Relaxed structures from a DFT study of RhCl(CO)2 adsorbed on Rh(111) precovered with 6.0 CH3 per nm²

They can include metastable forms and reference structures, such as a clean host or a free molecule. Learned potentials proposed many of the starting structures, and made any amorphous part.

A slab (C8ClH18O2Rh65), relaxed in rev-vdW-DF2 with the first 32 atoms held:
94
Lattice="10.7803 0 0 -5.3901 9.336 0 0 0 27.5" pbc="T T F"
Rh 0 1.556 6
Rh 2.695 1.556 6
Rh 5.39 1.556 6
Rh 8.085 1.556 6
Rh -1.347 3.89 6
Rh 1.347 3.89 6
Rh 4.043 3.89 6
Rh 6.738 3.89 6
Rh -2.695 6.224 6
Rh 0 6.224 6
Rh 2.695 6.224 6
Rh 5.39 6.224 6
Rh -4.043 8.558 6
Rh -1.348 8.558 6
Rh 1.348 8.558 6
Rh 4.043 8.558 6
Rh 1.347 0.778 8.2
Rh 4.043 0.778 8.2
Rh 6.738 0.778 8.2
Rh 9.433 0.778 8.2
Rh 0 3.112 8.2
Rh 2.695 3.112 8.2
Rh 5.39 3.112 8.2
Rh 8.085 3.112 8.2
Rh -1.347 5.446 8.2
Rh 1.347 5.446 8.2
Rh 4.043 5.446 8.2
Rh 6.738 5.446 8.2
Rh -2.695 7.78 8.2
Rh 0 7.78 8.2
Rh 2.695 7.78 8.2
Rh 5.39 7.78 8.2
Rh 8.08 0.006 10.351
Rh 1.337 2.325 10.359
Rh 4.045 2.322 10.37
Rh 6.718 2.337 10.392
Rh 9.432 2.33 10.364
Rh 0 4.691 10.402
Rh 2.694 4.669 10.35
Rh 5.39 4.67 10.392
Rh 8.071 4.665 10.374
Rh -1.356 7.002 10.36
Rh 1.355 7.005 10.39
Rh 4.056 7.003 10.37
Rh 6.731 7.005 10.379
Rh -2.706 9.322 10.386
Rh 0 9.333 10.38
Rh 5.385 9.331 10.397
Rh 2.669 1.531 12.533
Rh 8.073 1.581 12.488
Rh -1.36 3.897 12.509
Rh 1.353 3.879 12.528
Rh 4.056 3.853 12.522
Rh -2.719 6.221 12.517
Rh 2.709 6.21 12.523
Rh -1.365 8.549 12.509
Rh 4.027 8.591 12.533
Rh 5.397 1.538 12.613
Rh -0.043 1.584 12.626
Rh 6.76 3.898 12.64
Rh 5.359 6.211 12.609
Rh -4.048 8.553 12.615
Rh 1.374 8.555 12.635
Rh -0.008 6.193 12.728
C 2.674 3.096 14.177
H 3.653 8.611 14.428
C 2.519 8.765 14.4
C 4.461 6.077 14.507
H 2.644 2.06 14.598
H 3.605 3.543 14.599
H 1.823 3.648 14.64
H 3.344 6.047 14.599
C -0.375 2 14.652
C 7.152 4.021 14.691
C 0.219 6.043 14.668
C -3.966 8.509 14.698
H 7.738 0.423 14.838
Rh -0.156 8.019 14.777
H -0.545 3.067 14.865
Cl 5.215 1.126 14.979
H 9.556 1.421 15.036
H 8.005 3.389 14.978
H 7.35 5.06 14.999
H 4.843 5.177 15.003
H 4.803 6.969 15.046
H -3.707 7.492 15.022
H -3.196 9.212 15.044
H 2.181 7.991 15.127
H -4.942 8.797 15.11
H 0.544 1.684 15.165
H 6.248 3.643 15.19
O 0.491 5.244 15.504
C -1.257 7.669 16.25
O -1.925 7.393 17.148

A slab (C8ClH18O2Rh65), relaxed in rev-vdW-DF2 with the first 32 atoms held:
94
Lattice="10.7803 0 0 -5.3901 9.336 0 0 0 27.5" pbc="T T F"
Rh 0 1.556 6
Rh 2.695 1.556 6
Rh 5.39 1.556 6
Rh 8.085 1.556 6
Rh -1.347 3.89 6
Rh 1.347 3.89 6
Rh 4.043 3.89 6
Rh 6.738 3.89 6
Rh -2.695 6.224 6
Rh 0 6.224 6
Rh 2.695 6.224 6
Rh 5.39 6.224 6
Rh -4.043 8.558 6
Rh -1.348 8.558 6
Rh 1.348 8.558 6
Rh 4.043 8.558 6
Rh 1.347 0.778 8.2
Rh 4.043 0.778 8.2
Rh 6.738 0.778 8.2
Rh 9.433 0.778 8.2
Rh 0 3.112 8.2
Rh 2.695 3.112 8.2
Rh 5.39 3.112 8.2
Rh 8.085 3.112 8.2
Rh -1.347 5.446 8.2
Rh 1.347 5.446 8.2
Rh 4.043 5.446 8.2
Rh 6.738 5.446 8.2
Rh -2.695 7.78 8.2
Rh 0 7.78 8.2
Rh 2.695 7.78 8.2
Rh 5.39 7.78 8.2
Rh 2.692 0 10.348
Rh -0.006 9.331 10.344
Rh 8.08 0.014 10.377
Rh 10.77 0 10.369
Rh -1.343 2.341 10.369
Rh 1.346 2.349 10.371
Rh 4.047 2.332 10.408
Rh 6.727 2.337 10.379
Rh -2.693 4.684 10.378
Rh -0.006 4.691 10.417
Rh 2.68 4.668 10.372
Rh 5.39 4.668 10.363
Rh -1.349 6.995 10.391
Rh 1.346 7.005 10.378
Rh 4.038 7.015 10.368
Rh 6.735 7.003 10.389
Rh -0.001 1.551 12.535
Rh 2.675 1.563 12.537
Rh 8.079 1.56 12.549
Rh 4.021 3.91 12.536
Rh 6.74 3.904 12.546
Rh 2.682 6.24 12.529
Rh 5.38 6.24 12.531
Rh -4.056 8.553 12.534
Rh -1.343 8.562 12.518
Rh 1.366 8.579 12.495
Rh -1.352 3.902 12.551
Rh -0.014 6.238 12.614
Rh 4.01 8.585 12.649
Rh 5.339 1.582 12.706
Rh 1.318 3.886 12.663
Rh -2.743 6.27 12.655
C 1.359 0.701 14.187
C 8.053 3.11 14.205
C 4.001 5.458 14.179
H 0.483 1.219 14.64
H 2.269 1.171 14.627
C 4.937 1.717 14.634
H 8.034 2.075 14.63
H -1.828 3.616 14.636
H 7.167 3.631 14.65
H 3.999 4.441 14.636
H 3.11 5.986 14.601
H 4.887 5.986 14.605
H -4.052 8.992 14.591
C 1.304 3.777 14.748
C -2.986 6.413 14.729
C 3.931 8.619 14.731
Rh 0.082 9.139 14.726
Cl 0.163 6.777 14.944
H 9.301 0.315 15.106
H 2.112 3.12 15.093
H 0.337 3.395 15.109
H 6.76 6.252 15.061
H -2.635 7.397 15.071
H 3.024 8.1 15.066
H 4.821 8.11 15.13
H 1.459 4.78 15.154
H -2.337 5.644 15.167
O 4.571 2.494 15.457
C 6.515 0.209 16.238
O 7.151 0.537 17.142

A slab (C8ClH18O2Rh65), relaxed in rev-vdW-DF2 with the first 32 atoms held:
94
Lattice="10.7803 0 0 -5.3901 9.336 0 0 0 27.5" pbc="T T F"
Rh 0 1.556 6
Rh 2.695 1.556 6
Rh 5.39 1.556 6
Rh 8.085 1.556 6
Rh -1.347 3.89 6
Rh 1.347 3.89 6
Rh 4.043 3.89 6
Rh 6.738 3.89 6
Rh -2.695 6.224 6
Rh 0 6.224 6
Rh 2.695 6.224 6
Rh 5.39 6.224 6
Rh -4.043 8.558 6
Rh -1.348 8.558 6
Rh 1.348 8.558 6
Rh 4.043 8.558 6
Rh 1.347 0.778 8.2
Rh 4.043 0.778 8.2
Rh 6.738 0.778 8.2
Rh 9.433 0.778 8.2
Rh 0 3.112 8.2
Rh 2.695 3.112 8.2
Rh 5.39 3.112 8.2
Rh 8.085 3.112 8.2
Rh -1.347 5.446 8.2
Rh 1.347 5.446 8.2
Rh 4.043 5.446 8.2
Rh 6.738 5.446 8.2
Rh -2.695 7.78 8.2
Rh 0 7.78 8.2
Rh 2.695 7.78 8.2
Rh 5.39 7.78 8.2
Rh 4.036 2.346 10.349
Rh -4.043 7.007 10.35
Rh -0.004 0.014 10.374
Rh 2.695 0.005 10.378
Rh 8.084 0.012 10.37
Rh 1.326 2.338 10.37
Rh 6.731 2.334 10.397
Rh 9.427 2.34 10.384
Rh -0.017 4.665 10.397
Rh 2.68 4.681 10.37
Rh 5.394 4.66 10.401
Rh 8.086 4.662 10.38
Rh -1.346 6.994 10.388
Rh 1.338 6.995 10.378
Rh 4.029 6.995 10.374
Rh -0.005 9.328 10.358
Rh 5.37 1.533 12.546
Rh 2.657 1.572 12.5
Rh -1.343 3.893 12.541
Rh 4.006 3.906 12.533
Rh 5.392 6.247 12.539
Rh 1.359 8.538 12.494
Rh 4.031 8.557 12.496
Rh 1.308 3.907 12.563
Rh -2.703 6.248 12.563
Rh -0.014 6.227 12.626
Rh 2.717 6.255 12.643
Rh -4.043 8.55 12.556
Rh -1.321 8.597 12.58
Rh 0.009 1.508 12.668
Rh 8.084 1.515 12.67
Rh 6.679 3.903 12.673
C 2.66 3.186 14.193
C -3.96 7.085 14.242
C 4.557 0.216 14.406
H 4.955 1.276 14.506
C 7.848 1.294 14.596
H 2.667 2.159 14.616
H 1.752 3.68 14.63
H 3.535 3.714 14.641
C 6.433 3.857 14.618
H -3.086 6.508 14.645
C 0.161 1.138 14.725
C -0.11 6.338 14.707
C 3.098 6.431 14.694
H 5.921 6.601 14.678
H -3.887 8.095 14.705
Rh 8.289 3.223 14.77
H -0.099 8.926 14.924
H 3.608 0.232 14.966
H 1.182 0.84 15.005
H 4.063 5.998 14.985
H 0.61 7.089 15.049
H 3.046 7.485 15.008
H 10.245 0.354 15.052
H 0.149 5.349 15.104
H -1.115 6.603 15.055
H -0.082 2.082 15.238
H 2.299 5.862 15.184
O 7.579 0.507 15.441
O 5.636 4.05 15.478
Cl -1.548 3.929 16.707

A slab (C8ClH18O2Rh65), relaxed in rev-vdW-DF2 with the first 32 atoms held:
94
Lattice="10.7803 0 0 -5.3901 9.336 0 0 0 27.5" pbc="T T F"
Rh 0 1.556 6
Rh 2.695 1.556 6
Rh 5.39 1.556 6
Rh 8.085 1.556 6
Rh -1.347 3.89 6
Rh 1.347 3.89 6
Rh 4.043 3.89 6
Rh 6.738 3.89 6
Rh -2.695 6.224 6
Rh 0 6.224 6
Rh 2.695 6.224 6
Rh 5.39 6.224 6
Rh -4.043 8.558 6
Rh -1.348 8.558 6
Rh 1.348 8.558 6
Rh 4.043 8.558 6
Rh 1.347 0.778 8.2
Rh 4.043 0.778 8.2
Rh 6.738 0.778 8.2
Rh 9.433 0.778 8.2
Rh 0 3.112 8.2
Rh 2.695 3.112 8.2
Rh 5.39 3.112 8.2
Rh 8.085 3.112 8.2
Rh -1.347 5.446 8.2
Rh 1.347 5.446 8.2
Rh 4.043 5.446 8.2
Rh 6.738 5.446 8.2
Rh -2.695 7.78 8.2
Rh 0 7.78 8.2
Rh 2.695 7.78 8.2
Rh 5.39 7.78 8.2
Rh 2.695 4.664 10.344
Rh -1.349 7.011 10.345
Rh 0.007 0.002 10.372
Rh 2.699 0.024 10.406
Rh 5.386 0.021 10.379
Rh 8.083 0.004 10.376
Rh -1.351 2.347 10.373
Rh 1.347 2.341 10.384
Rh 4.041 2.33 10.39
Rh 6.738 2.333 10.386
Rh -0.007 4.677 10.373
Rh 5.392 4.661 10.359
Rh 8.076 4.666 10.376
Rh -4.049 7.014 10.366
Rh 1.352 7.008 10.373
Rh 4.034 6.998 10.416
Rh -0.002 1.565 12.543
Rh 8.076 1.593 12.537
Rh 1.295 3.91 12.488
Rh 4.003 3.891 12.525
Rh -2.683 6.234 12.481
Rh -0.011 6.227 12.535
Rh -1.343 8.579 12.548
Rh 1.34 8.574 12.548
Rh 4.056 8.578 12.537
Rh 2.685 1.567 12.608
Rh -1.361 3.927 12.648
Rh 6.705 3.928 12.595
Rh 5.395 6.227 12.55
Rh -4.007 8.534 12.631
Rh 5.416 1.596 12.651
Rh 2.722 6.244 12.707
C 9.496 0.775 14.197
C -0.032 7.728 14.197
C 6.202 4.984 14.367
H 5.643 5.974 14.459
H -0.389 1.271 14.648
H 8.606 1.299 14.617
C 3.052 6.381 14.648
H -0.019 6.686 14.609
H -0.931 8.225 14.638
H 0.861 8.237 14.638
H 4.083 9.081 14.628
C 5.632 1.663 14.732
C -1.379 3.988 14.729
Rh 2.531 4.461 14.733
C -3.785 8.193 14.683
Cl 2.414 2.085 14.935
H 5.569 4.284 14.933
H 7.144 5.173 14.898
H -3.179 7.297 14.898
H 6.68 1.78 15.045
H 5.044 2.506 15.107
H 8.521 3.448 15.106
H -0.459 3.509 15.089
H -1.415 5.027 15.09
H 5.996 8.057 15.123
H -3.298 9.066 15.13
H 5.221 0.741 15.159
O 3.394 7.167 15.471
C 1.484 4.86 16.243
O 0.842 5.185 17.144

A slab (C8ClH18O2Rh65), relaxed in rev-vdW-DF2 with the first 32 atoms held:
94
Lattice="10.7803 0 0 -5.3901 9.336 0 0 0 27.5" pbc="T T F"
Rh 0 1.556 6
Rh 2.695 1.556 6
Rh 5.39 1.556 6
Rh 8.085 1.556 6
Rh -1.347 3.89 6
Rh 1.347 3.89 6
Rh 4.043 3.89 6
Rh 6.738 3.89 6
Rh -2.695 6.224 6
Rh 0 6.224 6
Rh 2.695 6.224 6
Rh 5.39 6.224 6
Rh -4.043 8.558 6
Rh -1.348 8.558 6
Rh 1.348 8.558 6
Rh 4.043 8.558 6
Rh 1.347 0.778 8.2
Rh 4.043 0.778 8.2
Rh 6.738 0.778 8.2
Rh 9.433 0.778 8.2
Rh 0 3.112 8.2
Rh 2.695 3.112 8.2
Rh 5.39 3.112 8.2
Rh 8.085 3.112 8.2
Rh -1.347 5.446 8.2
Rh 1.347 5.446 8.2
Rh 4.043 5.446 8.2
Rh 6.738 5.446 8.2
Rh -2.695 7.78 8.2
Rh 0 7.78 8.2
Rh 2.695 7.78 8.2
Rh 5.39 7.78 8.2
Rh -0.016 4.674 10.34
Rh 5.393 0.017 10.376
Rh 8.085 0.017 10.366
Rh 1.351 2.349 10.364
Rh 4.055 2.331 10.369
Rh 6.732 2.328 10.396
Rh 9.42 2.334 10.367
Rh 2.699 4.665 10.384
Rh 5.393 4.682 10.376
Rh 8.066 4.674 10.391
Rh -4.032 6.995 10.421
Rh -1.359 7.014 10.396
Rh 1.344 7.014 10.353
Rh 4.055 7.002 10.364
Rh -5.386 9.33 10.38
Rh -2.706 9.329 10.375
Rh 0.001 1.565 12.496
Rh 2.676 1.566 12.493
Rh -1.334 3.898 12.518
Rh 4.02 3.904 12.504
Rh 6.734 3.868 12.538
Rh 0.012 6.233 12.493
Rh 2.694 6.227 12.525
Rh -1.328 8.574 12.546
Rh 1.361 8.57 12.525
Rh 4.04 8.566 12.533
Rh 8.146 1.576 12.643
Rh -2.694 6.224 12.608
Rh -4.07 8.595 12.626
Rh 1.36 3.884 12.695
Rh 5.377 6.221 12.658
Rh 5.377 1.55 12.788
C 2.617 7.798 14.182
C 4.603 0.375 14.441
C 5.715 2.932 14.394
H 6.472 3.791 14.43
H -1.312 8.683 14.444
C 1.466 3.599 14.636
H 2.635 6.757 14.585
H 1.706 8.269 14.624
H 3.487 8.328 14.631
C 8.6 1.701 14.687
Rh -0.118 4.829 14.731
C 5.169 6.085 14.739
C -4.118 9.022 14.675
H 4.768 3.358 14.769
H 1.77 0.633 14.925
H 9.632 1.393 14.917
Cl -2.25 5.907 14.946
H 3.9 1.029 14.975
H 8.464 2.734 15.041
H 4.31 5.452 15.007
H -5.155 9.071 15.035
H 5.49 0.193 15.064
H 7.901 1.029 15.208
H 6.124 2.253 15.152
H 6.084 5.656 15.159
H 5.028 7.087 15.154
H -3.598 8.182 15.155
O 2.131 3.014 15.428
C 0.646 5.753 16.174
O 1.154 6.379 17

A slab (C8ClH18O2Rh65), relaxed in rev-vdW-DF2 with the first 32 atoms held:
94
Lattice="10.7803 0 0 -5.3901 9.336 0 0 0 27.5" pbc="T T F"
Rh 0 1.556 6
Rh 2.695 1.556 6
Rh 5.39 1.556 6
Rh 8.085 1.556 6
Rh -1.347 3.89 6
Rh 1.347 3.89 6
Rh 4.043 3.89 6
Rh 6.738 3.89 6
Rh -2.695 6.224 6
Rh 0 6.224 6
Rh 2.695 6.224 6
Rh 5.39 6.224 6
Rh -4.043 8.558 6
Rh -1.348 8.558 6
Rh 1.348 8.558 6
Rh 4.043 8.558 6
Rh 1.347 0.778 8.2
Rh 4.043 0.778 8.2
Rh 6.738 0.778 8.2
Rh 9.433 0.778 8.2
Rh 0 3.112 8.2
Rh 2.695 3.112 8.2
Rh 5.39 3.112 8.2
Rh 8.085 3.112 8.2
Rh -1.347 5.446 8.2
Rh 1.347 5.446 8.2
Rh 4.043 5.446 8.2
Rh 6.738 5.446 8.2
Rh -2.695 7.78 8.2
Rh 0 7.78 8.2
Rh 2.695 7.78 8.2
Rh 5.39 7.78 8.2
Rh 2.683 0.002 10.357
Rh 8.088 0.004 10.383
Rh -1.348 2.338 10.35
Rh 1.351 2.338 10.39
Rh 4.032 2.347 10.37
Rh 6.726 2.332 10.38
Rh -2.696 4.682 10.373
Rh -0.003 4.664 10.386
Rh 2.685 4.67 10.376
Rh 5.388 4.672 10.37
Rh -1.353 7.006 10.391
Rh 1.354 6.998 10.371
Rh 4.042 7.011 10.377
Rh 6.734 7 10.385
Rh 0 9.334 10.358
Rh 5.38 9.333 10.37
Rh 0.013 1.546 12.506
Rh 8.077 1.55 12.546
Rh 5.38 1.557 12.545
Rh -1.351 3.901 12.546
Rh 4.037 3.905 12.546
Rh 6.739 3.893 12.545
Rh -0.004 6.234 12.52
Rh -1.352 8.545 12.541
Rh -4.075 8.559 12.512
Rh 1.35 8.55 12.518
Rh 2.677 1.565 12.565
Rh 2.672 6.237 12.565
Rh 5.392 6.239 12.552
Rh -2.703 6.26 12.64
Rh 1.308 3.886 12.653
Rh 4.032 8.602 12.658
C 8.065 3.096 14.181
C 4.044 5.453 14.184
C 3.979 0.827 14.278
H 3.03 1.41 14.56
H 4.926 1.359 14.567
H 8.062 2.062 14.618
H -1.842 3.631 14.631
H 7.149 3.576 14.616
H 4.086 4.427 14.635
H 3.154 5.961 14.64
H 4.943 5.982 14.604
H -1.419 9.098 14.623
C 1.099 3.791 14.73
C -2.752 6.471 14.715
C 4.027 8.822 14.732
H 9.764 0.487 15.033
H 0.448 2.953 15.027
H -3.212 7.43 14.992
H 0.672 4.738 15.096
H -1.719 6.43 15.098
H 3.006 8.655 15.11
H 2.094 3.637 15.175
H 7.436 5.657 15.156
H 4.715 8.075 15.154
Cl 5.375 2.881 16.441
Rh 3.601 1.376 16.618
C 2.163 0.226 16.802
O -4.145 8.89 16.991
C 3.421 1.873 18.378
O 3.312 2.194 19.475

A slab (C8ClH18O2Rh65), relaxed in rev-vdW-DF2 with the first 32 atoms held:
94
Lattice="10.7803 0 0 -5.3901 9.336 0 0 0 27.5" pbc="T T F"
Rh 0 1.556 6
Rh 2.695 1.556 6
Rh 5.39 1.556 6
Rh 8.085 1.556 6
Rh -1.348 3.89 6
Rh 1.348 3.89 6
Rh 4.043 3.89 6
Rh 6.738 3.89 6
Rh -2.695 6.224 6
Rh 0 6.224 6
Rh 2.695 6.224 6
Rh 5.39 6.224 6
Rh -4.043 8.558 6
Rh -1.348 8.558 6
Rh 1.348 8.558 6
Rh 4.043 8.558 6
Rh 1.348 0.778 8.2
Rh 4.043 0.778 8.2
Rh 6.738 0.778 8.2
Rh 9.433 0.778 8.2
Rh 0 3.112 8.2
Rh 2.695 3.112 8.2
Rh 5.39 3.112 8.2
Rh 8.085 3.112 8.2
Rh -1.348 5.446 8.2
Rh 1.348 5.446 8.2
Rh 4.043 5.446 8.2
Rh 6.738 5.446 8.2
Rh -2.695 7.78 8.2
Rh 0 7.78 8.2
Rh 2.695 7.78 8.2
Rh 5.39 7.78 8.2
Rh -1.348 2.338 10.35
Rh 2.683 0.003 10.357
Rh 8.088 0.004 10.382
Rh 1.351 2.338 10.389
Rh 4.033 2.347 10.37
Rh 6.726 2.332 10.379
Rh -2.695 4.682 10.372
Rh -0.002 4.664 10.385
Rh 2.685 4.67 10.376
Rh 5.389 4.673 10.37
Rh -1.353 7.006 10.391
Rh 1.354 6.998 10.371
Rh 4.042 7.012 10.377
Rh 6.734 7 10.384
Rh 0 9.334 10.357
Rh 5.381 9.333 10.37
Rh 0.013 1.547 12.505
Rh 5.38 1.557 12.545
Rh 8.078 1.55 12.545
Rh -1.351 3.902 12.545
Rh 4.037 3.906 12.546
Rh 6.739 3.893 12.545
Rh -0.003 6.235 12.519
Rh -1.352 8.546 12.54
Rh -4.074 8.56 12.511
Rh 1.35 8.551 12.518
Rh 2.677 1.566 12.565
Rh 2.672 6.237 12.564
Rh 5.392 6.24 12.551
Rh -2.702 6.26 12.64
Rh 1.308 3.886 12.653
Rh 4.032 8.603 12.657
C 8.066 3.098 14.181
C 4.045 5.455 14.183
C 3.979 0.83 14.278
H 3.031 1.416 14.558
H 4.927 1.361 14.567
H 8.063 2.065 14.618
H -1.84 3.634 14.631
H 7.151 3.58 14.615
H 4.087 4.429 14.633
H 3.154 5.962 14.638
H 4.943 5.984 14.602
H -1.421 9.103 14.626
C 1.098 3.794 14.729
C -2.744 6.466 14.715
C 4.024 8.823 14.731
H 9.759 0.489 15.032
H 0.449 2.955 15.028
H -3.183 7.434 14.997
H 0.668 4.74 15.095
H -1.712 6.402 15.096
H 3.003 8.655 15.108
H 2.094 3.643 15.174
H 7.427 5.664 15.155
H 4.712 8.078 15.154
Cl 5.375 2.89 16.438
Rh 3.591 1.397 16.615
C 2.149 0.252 16.797
O -4.162 8.917 16.982
C 3.395 1.917 18.367
O 3.273 2.256 19.458

A slab (C6H18Rh64), relaxed in rev-vdW-DF2 with the first 32 atoms held:
88
Lattice="10.7803 0 0 -5.3901 9.336 0 0 0 27.5" pbc="T T F"
Rh 0 1.556 6
Rh 2.695 1.556 6
Rh 5.39 1.556 6
Rh 8.085 1.556 6
Rh -1.347 3.89 6
Rh 1.347 3.89 6
Rh 4.043 3.89 6
Rh 6.738 3.89 6
Rh -2.695 6.224 6
Rh 0 6.224 6
Rh 2.695 6.224 6
Rh 5.39 6.224 6
Rh -4.043 8.558 6
Rh -1.348 8.558 6
Rh 1.348 8.558 6
Rh 4.043 8.558 6
Rh 1.347 0.778 8.2
Rh 4.043 0.778 8.2
Rh 6.738 0.778 8.2
Rh 9.433 0.778 8.2
Rh 0 3.112 8.2
Rh 2.695 3.112 8.2
Rh 5.39 3.112 8.2
Rh 8.085 3.112 8.2
Rh -1.347 5.446 8.2
Rh 1.347 5.446 8.2
Rh 4.043 5.446 8.2
Rh 6.738 5.446 8.2
Rh -2.695 7.78 8.2
Rh 0 7.78 8.2
Rh 2.695 7.78 8.2
Rh 5.39 7.78 8.2
Rh 2.682 0.005 10.354
Rh 5.387 0.001 10.357
Rh 8.09 0.006 10.384
Rh -1.341 2.331 10.368
Rh 1.341 2.347 10.376
Rh 4.027 2.345 10.385
Rh 6.737 2.343 10.358
Rh -2.699 4.684 10.376
Rh -0.008 4.663 10.385
Rh 2.682 4.668 10.374
Rh 5.388 4.674 10.369
Rh -1.359 6.996 10.369
Rh 1.356 6.996 10.367
Rh 4.044 7.013 10.376
Rh 6.732 7.007 10.399
Rh 5.38 9.332 10.377
Rh 5.36 1.546 12.517
Rh 0.003 1.559 12.539
Rh 8.06 1.553 12.548
Rh -1.355 3.904 12.539
Rh -0.005 6.245 12.512
Rh 2.679 6.235 12.544
Rh -4.051 8.556 12.549
Rh -1.32 8.559 12.507
Rh 1.326 8.57 12.517
Rh 2.708 1.564 12.561
Rh 4.039 3.877 12.557
Rh 6.735 3.892 12.553
Rh 5.393 6.235 12.552
Rh -2.688 6.266 12.645
Rh 1.302 3.921 12.659
Rh 3.995 8.586 12.662
C 1.39 0.767 14.197
C 7.977 3.095 14.217
C 4.067 5.422 14.194
H 0.517 1.299 14.643
H 2.307 1.264 14.617
H 7.938 2.061 14.64
H -1.91 3.599 14.649
H 7.086 3.623 14.649
H 4.086 4.381 14.616
H 3.18 5.926 14.644
H 4.968 5.938 14.617
H -4.015 9.069 14.626
C 1.096 4.062 14.733
C -2.553 6.457 14.722
C 3.809 8.678 14.74
H 0.97 5.111 15.044
H -2.344 7.495 15.021
H 9.302 0.375 15.102
H 0.235 3.48 15.091
H -1.729 5.821 15.08
H 2.833 8.285 15.059
H 2.015 3.652 15.18
H -3.501 6.127 15.173
H 4.616 8.067 15.171
